Relaxed structures: Fm-3m PbF2(110) on P42/mnm MnF2(100)

2 cells of PbF2(110) on 3 of MnF2(100), with [001] along [01-1]; the film is strained by +0.5% and −3.3% in the plane and +1.7% along its normal. The learned potential PET-MAD placed the film on the substrate, for up to three pairs of terminations. DFT then relaxed up to 6 Å on each side of the interface, with the rest of the substrate held and the rest of the film rigid, and the same atoms of each slab alone.

The interface (84 F, 24 Mn and 18 Pb atoms), relaxed in r2SCAN+rVV10:
126
Lattice="3.2897 4.8354 0 -6.5793 4.8354 0 0 0 50.4" pbc="T T F"
F 0 1.47 6.682
F -3.29 6.305 6.682
F 0 6.305 6.682
Mn -1.645 2.418 7.63
Mn 1.645 2.418 7.63
Mn -1.645 7.253 7.63
F -3.29 3.366 8.578
F 0 3.366 8.578
F -3.29 8.201 8.578
F -4.935 5.784 9.1
F -1.645 5.784 9.1
F 1.645 5.784 9.1
Mn 0 0 10.048
Mn -3.29 4.835 10.048
Mn 0 4.835 10.048
F -4.935 3.887 10.996
F -1.645 3.887 10.996
F 1.645 3.887 10.996
F 0 1.47 11.518
F -3.29 6.305 11.518
F 0 6.305 11.518
Mn -1.645 2.418 12.466
Mn 1.645 2.418 12.466
Mn -1.645 7.253 12.466
F -3.29 3.366 13.414
F 0 3.366 13.414
F -3.29 8.201 13.414
F -4.935 5.784 13.935
F -1.645 5.784 13.935
F 1.645 5.784 13.935
Mn 0 0 14.883
Mn -3.29 4.835 14.883
Mn 0 4.835 14.883
F -4.935 3.887 15.832
F -1.645 3.887 15.832
F 1.645 3.887 15.832
F 0 1.47 16.353
F -3.29 6.305 16.353
F 0 6.305 16.353
Mn -1.645 2.418 17.301
Mn 1.645 2.418 17.301
Mn -1.645 7.253 17.301
F -3.29 3.366 18.249
F 0 3.366 18.249
F -3.29 8.201 18.249
F -4.935 5.784 18.771
F -1.645 5.784 18.771
F 1.645 5.784 18.771
Mn 0 0 19.719
Mn -3.29 4.835 19.719
Mn 0 4.835 19.719
F -1.645 3.806 20.572
F 1.628 3.84 20.601
F -4.917 3.904 20.699
F -3.186 6.294 21.239
F -0.012 1.374 21.256
F -0.1 6.264 21.256
Mn -1.71 2.385 22.067
Mn -4.881 7.211 22.066
Mn -1.634 7.372 22.309
F -3.363 8.429 22.933
F -0.021 3.307 22.954
F -3.194 3.518 23.056
F 1.476 5.902 23.696
F -4.822 5.967 23.718
F -1.586 5.88 23.801
Mn -0.009 0.238 24.431
Mn -0.043 4.609 24.461
Mn -3.245 4.854 24.751
F -4.992 3.758 25.059
F 1.64 3.913 25.387
F -1.546 3.915 25.636
F -0.087 1.114 26.31
F -3.392 5.803 26.581
Pb 0.851 5.944 27.148
Pb -2.893 8.213 27.148
F -0.757 7.593 27.802
F 2.073 4.588 28.487
Pb -2.815 4.678 28.808
F -1.749 2.368 28.916
F -0.373 4.911 28.931
F -5.202 4.858 29.017
Pb 0.673 2.38 29.054
F -3.466 7.003 29.26
F -0.103 1.283 31.021
F -3.442 3.607 30.99
Pb 0.554 5.953 31.048
F 1.334 3.535 31.069
Pb -2.661 8.412 31.103
F -1.845 6.036 31.196
F -1.903 2.381 33.201
Pb 0.6 2.384 33.205
F -5.192 4.799 33.201
Pb -2.689 4.802 33.205
F -0.187 4.809 33.209
F -3.477 7.226 33.209
F -0.187 1.182 35.327
F -3.477 3.6 35.327
F 1.387 3.59 35.32
F -1.903 6.008 35.32
Pb 0.6 6.011 35.323
Pb -2.689 8.428 35.323
F -1.903 2.381 37.438
Pb 0.6 2.384 37.441
F -5.192 4.799 37.438
Pb -2.689 4.802 37.441
F -0.187 4.809 37.445
F -3.477 7.226 37.445
F -0.182 1.171 39.533
F -3.472 3.588 39.533
F 1.39 3.605 39.533
F -1.9 6.023 39.533
Pb 0.601 6.013 39.525
Pb -2.688 8.431 39.525
F -1.929 2.322 41.783
Pb 0.6 2.385 41.788
F -5.219 4.74 41.783
Pb -2.689 4.802 41.788
F -0.156 4.871 41.776
F -3.446 7.288 41.776
F -0.224 1.115 43.664
F -3.514 3.533 43.664
F 1.423 3.659 43.655
Pb 0.602 6.013 43.718
F -1.867 6.077 43.655
Pb -2.688 8.431 43.718

The strained slab of Fm-3m PbF2(110) alone (36 F and 18 Pb atoms), relaxed in r2SCAN+rVV10:
54
Lattice="3.2897 4.8354 0 -6.5793 4.8354 0 0 0 30.24" pbc="T T F"
F -0.204 1.143 6.816
F -3.492 3.561 6.819
F 1.452 3.689 6.813
Pb 0.625 6.043 6.751
F -1.839 6.106 6.813
Pb -2.664 8.462 6.753
F -1.906 2.351 8.669
Pb 0.624 2.415 8.67
F -5.2 4.766 8.677
Pb -2.666 4.832 8.672
F -0.133 4.897 8.669
F -3.423 7.319 8.674
F -0.169 1.197 10.912
F -3.456 3.612 10.915
F 1.41 3.637 10.92
Pb 0.623 6.043 10.92
F -1.875 6.05 10.917
Pb -2.669 8.46 10.927
F -1.879 2.413 13.001
Pb 0.624 2.416 13.004
F -5.168 4.831 13.001
Pb -2.665 4.834 13.004
F -0.163 4.841 13.008
F -3.453 7.258 13.008
F -0.163 1.214 15.126
F -3.453 3.632 15.126
F 1.411 3.622 15.119
F -1.879 6.04 15.119
Pb 0.624 6.043 15.122
Pb -2.665 8.46 15.122
F -1.879 2.413 17.238
Pb 0.624 2.416 17.241
F -5.168 4.831 17.238
Pb -2.665 4.834 17.241
F -0.163 4.841 17.245
F -3.453 7.258 17.245
F -0.158 1.203 19.332
F -3.448 3.621 19.332
F 1.414 3.638 19.332
Pb 0.625 6.045 19.325
F -1.876 6.055 19.332
Pb -2.664 8.463 19.325
F -1.905 2.354 21.583
Pb 0.624 2.417 21.587
F -5.195 4.772 21.583
Pb -2.665 4.835 21.587
F -0.132 4.903 21.575
F -3.422 7.321 21.575
F -0.2 1.148 23.464
F -3.49 3.565 23.464
F 1.447 3.691 23.454
Pb 0.626 6.045 23.517
F -1.843 6.109 23.454
Pb -2.664 8.463 23.517
